Relaxed structures from a DFT study of one Ir atom on free-standing monolayer 1H-TaS2 with O in place of one S of the upper face

They can include metastable forms and reference structures, such as a clean host or a free molecule. Learned potentials proposed many of the starting structures, and made any amorphous part.

A slab (IrOS31Ta16, net moment 2 μB), relaxed in rev-vdW-DF2:
49
Lattice="13.3021 0 0 -6.6511 11.52 0 0 0 17" pbc="T T F"
S -6.412 11.396 6.448
S -1.712 3.027 6.683
S 1.759 2.963 6.787
S -3.184 11.486 6.795
S 5.053 2.937 6.899
S 9.938 5.723 6.948
S 0.036 5.759 6.902
S 3.384 5.813 6.946
S -1.613 8.583 6.932
S 8.323 8.568 6.883
S 9.917 0.013 7.021
S 8.306 2.867 7.017
S 6.646 5.796 7.001
S 1.725 8.645 6.994
S 0.01 11.517 6.963
S 4.974 8.726 7.158
Ta 11.992 0.979 7.814
Ta 1.799 0.994 8.246
Ta 0.026 3.748 8.365
Ta -3.33 9.589 8.411
Ta 6.791 9.705 8.437
Ta 4.987 1.027 8.452
Ta 10.012 3.786 8.504
Ta 3.388 3.851 8.47
Ta -1.663 6.629 8.48
Ta 1.664 6.692 8.511
Ta 8.331 6.738 8.534
Ta 0.016 9.595 8.515
Ta 8.261 0.897 8.591
Ta 6.602 3.85 8.566
Ta 4.971 6.707 8.555
Ta 3.156 9.661 8.712
O 0.257 0.081 9.222
S 3.285 0.009 9.943
S 11.664 2.467 9.872
S 1.665 2.8 9.922
S -0.01 5.62 10.01
S -1.702 8.592 10.004
S -4.964 8.71 10.047
S 4.967 2.877 10.096
S 8.345 2.87 10.099
S 9.98 5.689 10.073
S 3.317 5.753 10.092
S 6.654 5.824 10.113
S 1.55 8.514 10.141
S -0.147 11.501 10.078
Ir 4.948 11.466 10.059
S 5.112 9.101 10.297
S 2.758 11.306 10.552

A slab (IrOS31Ta16, net moment 2 μB), relaxed in rev-vdW-DF2:
49
Lattice="13.3021 0 0 -6.6511 11.52 0 0 0 17" pbc="T T F"
S 13.258 0.022 6.284
S 6.613 0.019 6.498
S 9.936 0.047 6.528
S 3.286 0.058 6.495
S 1.649 2.89 6.489
S 8.283 2.898 6.529
S 11.575 2.894 6.517
S -0.038 5.774 6.533
S 9.938 5.78 6.502
S 8.245 8.647 6.484
S -1.682 8.656 6.472
S 1.627 8.67 6.522
S 4.971 8.65 6.487
S 4.948 2.907 6.568
S 3.308 5.766 6.59
S 6.606 5.776 6.578
Ta -3.356 9.61 7.937
Ta 1.516 0.932 8.009
Ta 11.719 0.923 8.045
Ta 6.609 9.734 8.004
Ta 4.977 0.94 8.097
Ta 8.26 0.983 8.093
Ta -0.025 3.808 8.054
Ta 3.246 3.809 8.127
Ta 6.642 3.832 8.124
Ta 9.932 3.865 8.09
Ta -1.729 6.768 8.075
Ta 1.607 6.768 8.101
Ta 4.965 6.815 8.127
Ta 8.326 6.759 8.096
Ta -0.061 9.635 8.079
Ta 3.328 9.622 8.058
O 13.262 0.015 9.051
S 9.99 0.044 9.609
S 3.212 0.088 9.61
S 11.605 2.85 9.615
S -0.049 5.738 9.62
S 1.653 8.696 9.636
S 8.175 8.696 9.619
S 6.622 0.004 9.676
S 1.565 2.825 9.65
S 4.954 2.891 9.668
S 8.31 2.884 9.676
S 3.295 5.774 9.659
S 6.623 5.779 9.658
S 9.957 5.78 9.668
S -1.631 8.623 9.678
S 4.987 8.758 9.651
Ir -3.379 9.631 10.716

A slab (IrOS31Ta16, net moment 2 μB), relaxed in rev-vdW-DF2:
49
Lattice="13.3021 0 0 -6.6511 11.52 0 0 0 17" pbc="T T F"
S 12.991 0.179 6.647
Ir -5.002 10.568 6.802
S 3.598 0.168 6.864
S 8.304 8.319 6.864
S 9.918 0.041 7.147
S 1.67 2.933 7.052
S 11.574 2.91 7.146
S 3.344 5.748 7.123
S -0.001 5.76 7.126
S -1.603 8.605 7.059
S 1.661 8.643 7.124
S 4.946 8.607 7.051
S 6.703 0.027 7.155
S 5.034 2.914 7.189
S 8.319 2.877 7.214
S 6.643 5.703 7.19
S 9.98 5.701 7.155
Ta 11.714 0.918 8.628
Ta 1.566 1.045 8.559
Ta -3.233 9.546 8.581
Ta 6.529 9.638 8.558
Ta 4.988 0.935 8.703
Ta 0.001 3.811 8.663
Ta 3.304 3.835 8.693
Ta -1.684 6.722 8.676
Ta 1.683 6.713 8.675
Ta 4.98 6.743 8.694
Ta 8.335 6.733 8.703
Ta -0.012 9.617 8.676
Ta 3.35 9.61 8.663
Ta 8.305 0.958 8.776
Ta 6.671 3.827 8.791
Ta 9.974 3.848 8.776
O -6.602 11.49 9.45
S -5.03 8.751 10.104
S -3.443 11.5 10.103
S -1.62 2.812 10.247
S 1.641 2.824 10.237
S 0.004 5.754 10.222
S 1.668 8.641 10.224
S -1.684 8.652 10.239
S 5.026 8.688 10.238
S 3.406 11.515 10.245
S 4.945 2.854 10.28
S -3.322 5.798 10.292
S 3.325 5.759 10.255
S 6.651 5.81 10.279
S -0.032 11.497 10.292
S 8.335 2.868 10.353

A slab (IrOS31Ta16, net moment 2 μB), relaxed in rev-vdW-DF2:
49
Lattice="13.3021 0 0 -6.6511 11.52 0 0 0 17" pbc="T T F"
S -1.652 3.138 6.622
S -6.464 11.502 6.748
S 3.055 11.439 6.849
S 1.726 2.881 6.946
S 0.047 5.785 6.925
S 9.945 5.778 6.931
S -3.259 11.5 6.949
S 4.973 2.931 6.967
S 8.246 2.901 6.955
S 3.354 5.814 6.995
S 6.61 5.829 6.994
S -1.649 8.594 6.976
S 1.686 8.624 7.012
S 8.318 8.609 6.96
S -0.073 11.495 6.973
S 4.983 8.755 7.18
Ta 11.584 1.024 7.639
Ta 0.022 3.841 8.427
Ta 9.964 3.825 8.437
Ta 1.766 0.942 8.519
Ta 4.987 1.027 8.53
Ta 8.171 0.979 8.544
Ta -1.645 6.628 8.51
Ta 8.321 6.695 8.545
Ta -3.304 9.57 8.517
Ta -0.002 9.573 8.55
Ta 3.367 3.891 8.562
Ta 6.602 3.891 8.557
Ta 1.657 6.706 8.567
Ta 4.965 6.724 8.581
Ta 6.817 9.663 8.59
Ta 3.167 9.649 8.68
O -6.154 11.363 9.649
S 11.67 2.455 9.727
Ir 5.098 11.516 9.882
S 1.634 2.839 10.05
S 4.977 2.905 10.135
S 8.323 2.906 10.059
S -0.015 5.652 10.085
S 9.992 5.67 10.072
S 6.643 5.822 10.134
S -4.929 8.606 10.127
S -1.672 8.566 10.075
S -3.267 11.493 10.091
S -0.092 11.509 10.114
S 3.32 5.8 10.156
S 1.585 8.569 10.171
S 5.052 9.088 10.302
S 2.869 11.433 10.378

A slab (IrOS31Ta16, net moment 2 μB), relaxed in rev-vdW-DF2:
49
Lattice="13.3021 0 0 -6.6511 11.52 0 0 0 17" pbc="T T F"
S -4.758 8.526 6.62
S 0.071 0.171 6.745
S 4.779 8.455 6.846
S 3.357 0.056 6.945
S 9.97 5.725 6.928
S -1.618 8.668 6.919
S 5.015 2.849 6.964
S 8.35 2.824 6.984
S 1.669 2.944 6.953
S 11.613 2.903 6.961
S 3.268 5.716 6.967
S 6.636 5.697 6.958
S -0.037 5.801 6.975
S 1.658 8.669 7.013
S 0.06 11.519 6.983
S 3.41 11.462 7.185
Ta 6.68 9.521 7.636
Ta 8.303 6.722 8.439
Ta -3.305 9.617 8.427
Ta 1.7 1.05 8.521
Ta 3.366 3.816 8.526
Ta -0.016 3.885 8.519
Ta 9.963 3.857 8.545
Ta 4.93 6.595 8.541
Ta 1.64 6.724 8.547
Ta -1.748 6.781 8.508
Ta 5.066 0.981 8.554
Ta 8.288 0.958 8.572
Ta 11.763 1.07 8.586
Ta 6.673 3.761 8.551
Ta -0.023 9.606 8.56
Ta 3.293 9.434 8.681
O 0.112 0.513 9.64
S 7.964 8.887 9.725
Ir 5.873 10.179 9.882
S 3.284 0.004 10.047
S 8.359 2.849 10.135
S -1.663 2.95 10.126
S 1.663 2.944 10.09
S 4.995 2.863 10.127
S 3.271 5.692 10.113
S -0.073 5.798 10.074
S 6.677 5.756 10.053
S 9.903 5.818 10.075
S -1.761 8.683 10.087
S 1.559 8.612 10.164
S 0.034 11.499 10.151
S 3.759 11.345 10.306
S 4.687 8.293 10.38

A slab (IrOS31Ta16, net moment 2 μB), relaxed in rev-vdW-DF2:
49
Lattice="13.3021 0 0 -6.6511 11.52 0 0 0 17" pbc="T T F"
S 0.006 0.328 6.681
S -4.672 8.455 6.761
S 4.676 8.455 6.778
S 6.643 0.007 7.147
S 9.967 0.002 7.122
S 1.683 2.919 7.128
S 4.994 2.866 7.127
S 11.604 2.903 7.106
S 3.296 5.704 7.129
S 9.989 5.703 7.125
S 6.655 5.765 7.131
S -1.626 8.654 7.142
S 1.621 8.66 7.129
S -3.318 11.516 7.119
S 8.311 2.875 7.15
S 0.002 5.776 7.165
Ta 6.654 9.595 7.205
Ta 1.648 0.962 8.634
Ta 11.66 0.969 8.634
Ta 4.939 6.72 8.65
Ta 4.995 0.984 8.714
Ta 8.29 0.967 8.715
Ta -0.03 3.822 8.683
Ta 3.365 3.814 8.708
Ta 6.635 3.815 8.71
Ta 9.981 3.826 8.713
Ta -1.717 6.731 8.696
Ta 1.7 6.75 8.695
Ta 8.368 6.748 8.65
Ta -3.361 9.544 8.657
Ta 0.006 9.616 8.713
Ta 3.341 9.556 8.656
Ir 6.66 9.821 9.508
O 0.003 0.322 9.618
S 1.652 2.856 10.231
S 0.003 5.768 10.227
S 6.653 5.819 10.205
S -1.678 8.663 10.247
S -3.392 11.511 10.222
S 3.388 11.514 10.216
S 11.641 2.838 10.256
S 4.989 2.874 10.295
S 8.312 2.883 10.275
S 3.336 5.743 10.253
S 9.95 5.745 10.261
S -4.877 8.568 10.319
S 4.88 8.569 10.29
S 1.673 8.669 10.258
S -0.01 11.518 10.282

A slab (IrOS31Ta16, net moment 2 μB), relaxed in rev-vdW-DF2:
49
Lattice="13.3021 0 0 -6.6511 11.52 0 0 0 17" pbc="T T F"
S 0 0.217 6.548
S 3.361 0.025 6.941
S 6.649 0.027 6.934
S 9.94 0.023 6.944
S 1.709 2.97 6.948
S 11.582 2.962 6.934
S 5.013 2.909 7.028
S 8.289 2.91 7.033
S 0.003 5.785 7.017
S -1.64 8.598 6.998
S 1.634 8.599 6.996
S 3.395 5.826 7.119
S 9.9 5.824 7.119
S -4.88 8.608 7.116
S 4.875 8.613 7.122
S 6.649 5.827 7.202
Ta 6.655 9.82 8.095
Ta 1.602 0.947 8.387
Ta 11.698 0.959 8.381
Ta 5.02 0.934 8.54
Ta 8.272 0.922 8.544
Ta -0.018 3.827 8.511
Ta 0.001 9.669 8.526
Ta 3.352 3.833 8.591
Ta 9.961 3.836 8.593
Ta -1.665 6.694 8.603
Ta 1.66 6.709 8.607
Ta -3.185 9.645 8.579
Ta 3.178 9.647 8.584
Ta 6.656 3.809 8.656
Ta 5.02 6.689 8.854
Ta 8.271 6.69 8.859
O -0.002 0.099 9.295
S 1.624 2.806 10.045
S 6.647 0.001 10.141
S 3.215 0.069 10.058
S 10.091 0.068 10.056
S 11.672 2.793 10.057
S 0.001 5.702 10.136
S -1.561 8.647 10.132
Ir 6.648 8.601 10.128
S 1.553 8.65 10.139
S 4.957 2.817 10.158
S 8.344 2.815 10.156
S -3.262 5.66 10.233
S 3.254 5.662 10.233
S 6.647 5.6 10.382
S 4.421 8.547 10.452
S -4.426 8.553 10.45

A slab (IrOS31Ta16, net moment 2 μB), relaxed in rev-vdW-DF2:
49
Lattice="13.3021 0 0 -6.6511 11.52 0 0 0 17" pbc="T T F"
S 3.13 11.328 6.482
S -1.564 3.068 6.576
S 4.984 8.52 6.666
S -4.922 8.566 6.741
S 1.636 8.551 6.739
S 8.305 2.846 6.774
S 0.056 5.737 6.81
S 6.638 5.665 6.815
S 9.964 5.724 6.783
S -1.689 8.62 6.82
S -0.097 11.47 6.811
S 4.956 2.806 6.862
S 3.351 5.656 6.856
S 3.196 -0.001 7.05
S 1.668 2.736 7.036
S -6.615 11.456 7.534
Ta 11.227 1.099 7.751
Ta 3.307 9.465 8.238
Ta 8.248 0.906 8.31
Ta 9.995 3.797 8.311
Ta -1.65 6.671 8.35
Ta 8.321 6.697 8.336
Ir 6.663 9.094 8.273
Ta 6.648 3.741 8.392
Ta -0.017 3.869 8.396
Ta 1.709 6.707 8.376
Ta 5.005 6.714 8.35
Ta -3.318 9.495 8.435
Ta 0.036 9.535 8.354
Ta 5.002 0.948 8.474
Ta 3.395 3.775 8.487
Ta 1.811 1.016 8.907
S 3.394 11.498 9.74
S 11.675 2.669 9.77
Ta 5.805 11.09 9.779
S 8.368 2.825 9.902
S 6.661 5.713 9.906
S 9.981 5.691 9.894
S 0.024 5.761 9.94
S -1.62 8.57 9.939
S 1.73 8.639 9.913
S 0.054 11.447 9.947
S 5.05 2.845 10.04
S 3.379 5.774 9.956
S 8.313 8.571 9.952
S 5.003 8.736 9.992
S 1.641 3.066 10.133
S -3.166 11.365 10.147
O 0.634 0.373 10.518

A slab (IrOS31Ta16, net moment 2 μB), relaxed in rev-vdW-DF2:
49
Lattice="13.3021 0 0 -6.6511 11.52 0 0 0 17" pbc="T T F"
S -0.01 0.22 6.69
S 4.735 8.502 6.74
S -4.745 8.496 6.751
S 6.651 0.014 6.936
S 1.696 2.893 6.887
S 4.986 2.872 6.942
S 8.311 2.865 6.936
S 11.606 2.898 6.892
S 3.334 5.728 6.934
S 9.968 5.726 6.939
S -1.642 8.664 6.917
S 1.635 8.662 6.917
S -3.352 11.509 6.942
S 3.349 11.507 6.935
S -0.005 5.773 6.95
S 6.649 5.778 6.96
Ir 6.647 9.546 7.387
Ta 1.576 0.974 8.433
Ta 11.711 0.981 8.434
Ta 0.008 3.795 8.449
Ta 4.991 0.952 8.503
Ta 8.322 0.955 8.503
Ta 3.322 3.822 8.493
Ta 6.657 3.824 8.505
Ta 9.97 3.814 8.495
Ta -1.711 6.763 8.485
Ta 1.711 6.756 8.483
Ta 4.945 6.784 8.492
Ta 8.355 6.772 8.497
Ta -3.348 9.54 8.489
Ta 3.338 9.542 8.486
Ta -0.003 9.611 8.488
O -0.003 0.232 9.686
Ta 6.645 9.831 9.703
S 1.654 2.847 10.029
S 11.65 2.851 10.028
S -0.004 5.749 9.991
S 3.33 5.734 10.047
S 9.974 5.731 10.049
S 6.647 5.782 10.03
S 1.64 8.662 10.049
S -3.424 11.511 10.023
S 3.422 11.507 10.028
S 6.652 0.003 10.067
S 4.977 2.872 10.062
S 8.319 2.864 10.07
S -1.645 8.665 10.053
S -4.795 8.529 10.308
S 4.782 8.53 10.31

A slab (IrOS31Ta16, net moment 2 μB), relaxed in rev-vdW-DF2:
49
Lattice="13.3021 0 0 -6.6511 11.52 0 0 0 17" pbc="T T F"
S 3.357 10.746 6.111
S 0.16 0.007 7.188
S 1.482 8.547 7.212
S 5.236 8.559 7.194
S 11.532 2.778 7.341
S 3.387 5.73 7.322
S 3.441 0.034 7.438
S 1.725 2.897 7.413
S 0.002 5.705 7.37
S 9.995 5.703 7.419
S 6.728 5.755 7.438
S -4.898 8.627 7.397
S -1.635 8.619 7.397
Ta 9.845 1.004 7.481
S 5.052 2.884 7.477
S 6.891 0.086 7.607
S 8.323 2.876 7.635
Ta 3.356 9.466 8.397
Ta 1.676 0.935 8.949
Ir 12.14 1.069 8.867
Ta 1.732 6.678 8.861
Ta 5.003 6.732 8.9
Ta 6.75 9.729 8.856
Ta 0.015 3.811 8.954
Ta 3.386 3.906 8.975
Ta -1.637 6.674 8.961
Ta 8.396 6.724 9.008
Ta -3.263 9.601 8.979
Ta -0.016 9.594 8.953
Ta 5.04 0.992 9.055
Ta 6.644 3.933 9.095
Ta 10.04 3.953 9.111
Ta 7.976 1.256 9.626
S 10.06 0.013 9.692
O -6.432 11.463 9.97
S 1.819 8.714 10.291
S 4.957 8.815 10.264
S 3.321 0.026 10.544
S -1.567 2.782 10.54
S 1.698 2.883 10.504
S 0.081 5.757 10.482
S 3.349 5.839 10.504
S -1.608 8.6 10.53
S -5.005 8.723 10.5
S 4.977 2.918 10.611
S -3.254 5.828 10.625
S 6.639 5.913 10.567
S -0.121 11.345 10.785
S 8.367 3.162 10.889

A slab (IrOS31Ta16, net moment 2 μB), relaxed in rev-vdW-DF2:
49
Lattice="13.3021 0 0 -6.6511 11.52 0 0 0 17" pbc="T T F"
S 6.383 11.358 6.68
S 1.679 3.25 6.771
S -2.995 11.344 6.758
S 6.719 0.022 7.125
S 9.951 0.025 7.103
S -1.657 2.894 7.119
S 4.999 2.879 7.13
S 8.33 2.89 7.146
S -3.323 5.769 7.144
S -0.028 5.791 7.125
S 3.372 5.818 7.127
S 6.678 5.769 7.127
S -4.97 8.642 7.121
S -1.647 8.607 7.138
S 4.979 8.608 7.125
Ta 1.682 0.967 7.204
S 1.663 8.636 7.164
Ta 5.002 0.902 8.649
Ta 11.654 0.944 8.63
Ta 3.307 3.886 8.646
Ta 6.652 9.623 8.634
Ta 8.342 0.969 8.711
Ta 0.062 3.853 8.652
Ta 6.682 3.869 8.707
Ta 9.97 3.863 8.713
Ta -1.658 6.716 8.71
Ta 1.665 6.677 8.692
Ta 5.042 6.706 8.705
Ta 8.313 6.706 8.712
Ta -0.029 9.644 8.694
Ta 3.339 9.64 8.68
Ta -3.282 9.667 8.656
Ir 1.49 0.851 9.508
O 6.389 11.366 9.619
S -1.613 2.834 10.212
S 4.951 2.855 10.201
S 3.356 5.764 10.25
S -1.679 8.646 10.247
S 1.671 8.639 10.223
S -5.002 8.708 10.219
S 5.016 8.666 10.23
S 6.664 0.035 10.257
S 10.026 0.025 10.253
S 8.324 2.885 10.274
S 1.682 3.017 10.292
S -0.008 5.741 10.256
S -3.314 5.775 10.28
S 6.667 5.769 10.291
S -3.195 11.465 10.32

A slab (IrOS31Ta16, net moment 2 μB), relaxed in rev-vdW-DF2:
49
Lattice="13.3021 0 0 -6.6511 11.52 0 0 0 17" pbc="T T F"
Ta -5.098 11.034 6.582
S 5.991 11.484 6.613
S 3.775 0.066 7.002
S -4.955 8.739 7.007
S 1.669 2.841 7.112
S 9.788 0.028 7.223
S 8.337 2.932 7.247
S 11.627 2.898 7.201
S -3.291 5.805 7.182
S 0.007 5.767 7.17
S 3.344 5.754 7.233
S 6.662 5.835 7.241
S 4.961 8.606 7.184
S -1.627 8.655 7.167
S 1.657 8.657 7.249
S 6.717 0.048 7.295
S 5.076 2.973 7.283
Ir 2.245 1.1 8.646
Ta 11.547 0.928 8.715
Ta 0.027 3.853 8.714
Ta -3.233 9.737 8.698
Ta 6.551 9.819 8.667
Ta 3.3 3.823 8.776
Ta 6.741 3.922 8.835
Ta 9.952 3.939 8.794
Ta 1.636 6.685 8.772
Ta 8.375 6.736 8.753
Ta -1.617 6.766 8.758
Ta 4.987 6.767 8.808
Ta -0.052 9.604 8.804
Ta 3.327 9.612 8.763
Ta 5.042 0.991 8.853
Ta 8.304 1.063 8.865
O 13.05 0.034 9.533
S -5.051 8.831 10.139
S 1.626 2.716 10.247
S -1.632 2.842 10.272
S -0.006 5.722 10.333
S 3.325 5.747 10.337
S -3.301 5.853 10.35
S -1.71 8.665 10.332
S 1.681 8.652 10.317
S 5.032 8.722 10.317
S 3.385 0.009 10.396
S 6.682 0.013 10.401
S 9.975 0.02 10.357
S 5.023 2.972 10.359
S 8.368 2.971 10.418
S 6.693 5.894 10.356

A slab (IrOS31Ta16, net moment 2 μB), relaxed in rev-vdW-DF2:
49
Lattice="13.3021 0 0 -6.6511 11.52 0 0 0 17" pbc="T T F"
S 6.048 11.473 6.534
S -4.99 9.298 6.598
S -2.699 11.461 6.62
S 4.886 8.513 6.943
S 9.842 0.009 7.025
Ir 1.674 0.098 6.953
S -1.558 8.504 6.968
S -1.654 2.891 7.105
S 4.979 2.892 7.139
S 8.321 2.889 7.098
S 0.006 5.66 7.086
S 3.329 5.666 7.1
S 6.676 5.772 7.097
S 9.957 5.767 7.093
S 1.655 8.555 7.078
S 0.124 11.517 7.058
S 1.674 2.571 7.328
Ta -3.13 9.759 8.314
Ta 6.443 9.787 8.277
Ta 5.125 0.908 8.624
Ta 11.51 0.893 8.567
Ta -1.639 6.686 8.63
Ta 4.99 6.708 8.628
Ta -0.009 9.598 8.601
Ta 3.317 9.6 8.568
Ta 8.312 0.987 8.678
Ta -0.018 3.817 8.722
Ta 3.333 3.821 8.738
Ta 6.708 3.829 8.686
Ta 9.96 3.817 8.678
Ta 1.662 6.614 8.654
Ta 8.33 6.591 8.709
Ta 1.481 0.982 9.249
O 13.134 0.022 9.546
S -5.033 8.804 9.676
S 1.674 8.611 10.143
S -1.752 8.656 10.088
S 5.087 8.709 10.065
S 11.637 2.8 10.221
S 5.019 2.859 10.235
S -3.322 5.765 10.249
S -0.028 5.764 10.249
S 3.362 5.788 10.245
S 6.649 5.784 10.247
S -3.23 11.492 10.161
S 0.044 11.474 10.226
S 3.328 11.476 10.198
S 8.33 2.881 10.266
S 1.667 3.02 10.465

A slab (IrOS31Ta16, net moment 2 μB), relaxed in rev-vdW-DF2:
49
Lattice="13.3021 0 0 -6.6511 11.52 0 0 0 17" pbc="T T F"
S 6.649 11.502 6.245
S 1.68 2.864 6.417
S 3.333 5.736 6.437
S 4.993 8.604 6.416
S 4.968 2.868 6.48
S 8.311 2.862 6.452
S 11.63 2.866 6.492
S 0.008 5.734 6.485
S 9.978 5.742 6.46
S 6.635 5.754 6.48
S -1.628 8.6 6.47
S 1.672 8.617 6.485
S 8.31 8.622 6.469
S -3.329 11.503 6.468
S -0.001 11.499 6.46
S 3.316 11.506 6.491
Ta 11.745 0.878 7.955
Ta 1.58 0.956 7.966
Ta 5.018 0.958 8.033
Ta 8.279 0.983 8.043
Ta 0.057 3.781 8.019
Ta 6.655 3.819 8.045
Ta 9.921 3.829 8.043
Ta 3.311 3.86 8.034
Ta -1.682 6.665 8.041
Ta 1.713 6.672 8.038
Ta 4.947 6.694 8.034
Ta 8.313 6.666 8.033
Ta -3.288 9.559 8.014
Ta 0.02 9.615 8.041
Ta 3.388 9.551 8.019
Ta 6.595 9.643 7.966
O -6.491 11.409 8.931
S 8.29 8.667 9.543
S -3.378 11.498 9.544
S 9.966 0.012 9.553
S 1.664 2.795 9.599
S 4.961 2.866 9.593
S 8.3 2.868 9.626
S 11.607 2.852 9.552
S 0.011 5.726 9.583
S 3.332 5.737 9.639
S 6.632 5.762 9.593
S 9.962 5.753 9.621
S -1.645 8.61 9.597
S 1.68 8.618 9.583
S 5.045 8.653 9.599
S -0.018 11.507 9.621
Ir 11.513 1.013 10.755

A slab (IrOS31Ta16, net moment 2 μB), relaxed in rev-vdW-DF2:
49
Lattice="13.3021 0 0 -6.6511 11.52 0 0 0 17" pbc="T T F"
S 5.937 11.294 6.497
Ir 1.282 0.616 6.656
S 4.944 8.54 7.123
S -4.952 8.669 7.148
S 9.802 0.012 7.192
S 11.633 2.888 7.179
S 3.353 5.703 7.244
S -3.32 5.763 7.202
S 0.006 5.763 7.218
S -1.623 8.648 7.22
S 1.633 8.629 7.223
S 6.626 0.052 7.29
S 1.687 2.843 7.31
S 5.01 2.886 7.313
S 8.31 2.913 7.265
S 6.682 5.756 7.257
S 3.427 0.029 7.361
Ta 6.598 9.714 8.525
Ta 11.669 0.875 8.606
Ta 3.371 9.609 8.706
Ta 8.288 1.021 8.841
Ta -0.011 3.834 8.774
Ta 9.983 3.867 8.796
Ta -1.682 6.729 8.773
Ta 1.704 6.686 8.775
Ta 4.996 6.714 8.791
Ta 8.363 6.745 8.775
Ta -3.281 9.557 8.809
Ta 0.002 9.641 8.81
Ta 5.064 1.036 8.939
Ta 3.384 3.821 8.878
Ta 6.677 3.857 8.874
Ta 1.774 0.994 9.074
O 0.034 0.039 9.493
S 5.097 8.735 10.228
S 8.217 8.788 10.235
S 10.072 0.024 10.267
S 11.697 2.764 10.272
S 0.01 5.774 10.326
S 1.719 8.654 10.306
S 8.381 2.918 10.412
S -3.309 5.785 10.364
S 3.349 5.802 10.392
S 6.694 5.838 10.369
S -1.626 8.623 10.371
S 0.063 11.503 10.449
S 5.022 2.937 10.493
S 1.647 2.953 10.475
S -3.252 11.458 10.503

A slab (IrOS31Ta16, net moment 2 μB), relaxed in rev-vdW-DF2:
49
Lattice="13.3021 0 0 -6.6511 11.52 0 0 0 17" pbc="T T F"
S -6.607 11.501 6.548
S 6.655 0.02 6.665
S 9.965 0.01 6.684
S 1.651 2.866 6.746
S 4.957 2.903 6.734
S 8.303 2.881 6.696
S 11.623 2.864 6.696
S -3.329 5.765 6.69
S -0.01 5.786 6.717
S 3.32 5.768 6.732
S 1.66 8.655 6.734
S 3.32 0.051 6.754
S 6.554 5.733 6.76
S 5.027 8.607 6.809
S -1.695 8.651 6.774
S 8.31 8.643 7.018
Ta 11.669 0.896 8.223
Ta 1.558 0.903 8.288
Ta 5.062 0.986 8.282
Ta 8.284 0.954 8.264
Ta 6.679 3.787 8.297
Ta 9.961 3.836 8.264
Ta -0.04 3.85 8.264
Ta 3.299 3.86 8.305
Ta 8.221 6.542 8.265
Ta -1.711 6.695 8.279
Ta 1.67 6.72 8.287
Ta 0.014 9.694 8.273
Ta 3.356 9.652 8.265
Ta 6.54 9.773 8.344
Ta 4.882 6.672 8.39
Ta -3.27 9.738 8.377
O 13.259 0.07 9.296
S 10.006 0.035 9.822
S 11.639 2.827 9.805
S 1.596 2.855 9.835
S -0.027 5.766 9.833
S 1.652 8.664 9.813
S 6.675 0.02 9.882
S 3.346 0.199 9.862
S 4.97 2.892 9.851
S 8.335 2.862 9.851
S 3.233 5.733 9.919
S 9.954 5.751 9.851
S -1.61 8.626 9.853
S 6.483 5.634 10.024
S 4.823 8.599 10.05
Ir 7.072 7.936 10.103
S -4.545 9.218 10.452

A slab (IrOS31Ta16, net moment 2 μB), relaxed in rev-vdW-DF2:
49
Lattice="13.3021 0 0 -6.6511 11.52 0 0 0 17" pbc="T T F"
S 12.794 0.438 6.117
S -1.651 3.065 7.301
S 3.201 11.436 7.289
S -3.275 11.483 7.372
S 6.646 0.044 7.472
S 5.047 2.923 7.534
S 8.33 2.916 7.464
S 1.751 2.966 7.484
S -3.347 5.849 7.505
S 0.018 5.834 7.468
S 3.379 5.827 7.527
S 6.668 5.821 7.546
S 1.64 8.649 7.483
S -1.69 8.682 7.521
Ta -5.69 11.09 7.553
S 5.054 8.718 7.669
S 8.228 8.766 7.663
Ta 11.58 0.988 8.514
Ta 8.359 0.97 8.994
Ta 0.051 3.915 8.978
Ta 10.001 3.89 9.002
Ta 5.018 0.947 9.076
Ir 2.213 1.257 9.086
Ta 3.393 3.926 9.087
Ta 6.745 3.9 9.076
Ta 1.676 6.75 9.074
Ta 5.037 6.719 9.148
Ta -1.66 6.752 9.071
Ta 8.331 6.75 9.145
Ta 3.238 9.596 9.058
Ta 0.003 9.656 9.056
Ta -3.208 9.661 9.16
O 6.45 11.259 9.194
Ta 6.57 9.273 9.585
S 10.179 0.067 10.419
S 11.752 2.673 10.35
S 6.725 0.062 10.61
S 1.676 2.912 10.624
S 5.058 2.903 10.617
S 8.405 2.86 10.582
S -3.272 5.74 10.641
S 0.011 5.733 10.613
S 1.629 8.675 10.641
S 3.402 0.043 10.741
S 3.324 5.776 10.673
S 6.689 5.761 10.705
S -1.601 8.656 10.667
S 4.771 8.61 10.883
S -4.859 8.666 10.875
